Relaxed crystal structures

RbAuO2 (Cmcm), relaxed in PBE:
{"group": "Cmcm", "cell": {"a": 4.935, "b": 12.279, "c": 6.097}, "sites": [["Rb", "4c", 0, 0.6965, 0.25], ["Au", "4c", 0, -0.0022, 0.25], ["O", "8f", 0, 0.1088, 0.0042]]}

Rb2CaXeO6 (Fm-3m), relaxed in PBE:
{"group": "Fm-3m", "cell": {"a": 8.527}, "sites": [["Xe", "4a", 0, 0, 0], ["Ca", "4b", 0.5, 0.5, 0.5], ["Rb", "8c", 0.25, 0.25, 0.25], ["O", "24e", 0.2203, 0, 0]]}

Rb2YIO6 (Fm-3m), relaxed in PBE:
{"group": "Fm-3m", "cell": {"a": 8.412}, "sites": [["I", "4a", 0, 0, 0], ["Y", "4b", 0.5, 0.5, 0.5], ["Rb", "8c", 0.25, 0.25, 0.25], ["O", "24e", 0.2283, 0, 0]]}

Rb3IrO4 (Pmn21), relaxed in PBE:
{"group": "Pmn2_1", "cell": {"a": 9.318, "b": 6.303, "c": 6.049}, "sites": [["Ir", "2a", 0, 0.2756, 0], ["O", "2a", 0, 0.5346, -0.1455], ["O", "2a", 0, 0.0333, 0.1785], ["O", "4b", 0.2004, 0.2665, 0.9894], ["Rb", "4b", 0.2579, 0.2101, 0.4714], ["Rb", "2a", 0, 0.6777, 0.434]]}

Rb2OsO4 (C2/m), relaxed in PBE:
{"group": "C2/m", "cell": {"a": 13.483, "b": 6.548, "c": 7.786, "beta": 118.81}, "sites": [["Os", "4i", 0.1759, 0, 0.2334], ["Rb", "4i", 0.5187, 0, 0.2496], ["Rb", "4i", 0.8408, 0, 0.2519], ["O", "4i", 0.3257, 0, 0.3183], ["O", "4i", 0.076, 0, 0.3232], ["O", "8j", 0.1503, 0.2541, 0.1388]]}

Rb2OsO5 (P63/mmc), relaxed in PBE:
{"group": "P6_3/mmc", "cell": {"a": 6.471, "c": 9.202}, "sites": [["Os", "2c", "1/3", "2/3", 0.25], ["Rb", "2a", 0, 0, 0], ["Rb", "2d", "1/3", "2/3", 0.75], ["O", "4f", "1/3", "2/3", 0.0535], ["O", "6h", 0.1738, 0.3476, 0.25]]}

Rb3ReO2N2 (Pmn21), relaxed in PBE:
{"group": "Pmn2_1", "cell": {"a": 9.026, "b": 6.451, "c": 6.856}, "sites": [["Re", "2a", 0, 0.2774, 0], ["O", "2a", 0, 0.5514, 0.07], ["O", "2a", 0, 0.1137, 0.2192], ["N", "4b", 0.1611, 0.2237, 0.8623], ["Rb", "4b", 0.2573, 0.2124, 0.4621], ["Rb", "2a", 0, 0.7412, 0.4216]]}

Rb3AuO3 (C2/m), relaxed in PBE:
{"group": "C2/m", "cell": {"a": 9.807, "b": 6.608, "c": 9.689, "beta": 98.61}, "sites": [["Au", "4i", 0.0761, 0, 0.1574], ["O", "4g", 0, 0.2054, 0], ["O", "8j", 0.1509, 0.2156, 0.2952], ["Rb", "4i", 0.4287, 0, 0.265], ["Rb", "4i", 0.2885, 0, 0.9067], ["Rb", "4i", 0.1818, 0, 0.5455]]}

Rb2Sn2O3 (R-3m), relaxed in PBE:
{"group": "R-3m", "cell": {"a": 6.235, "c": 15.361}, "sites": [["Rb", "3a", 0, 0, 0], ["Rb", "3b", 0, 0, 0.5], ["Sn", "6c", 0, 0, 0.2655], ["O", "9e", 0.5, 0, 0]]}
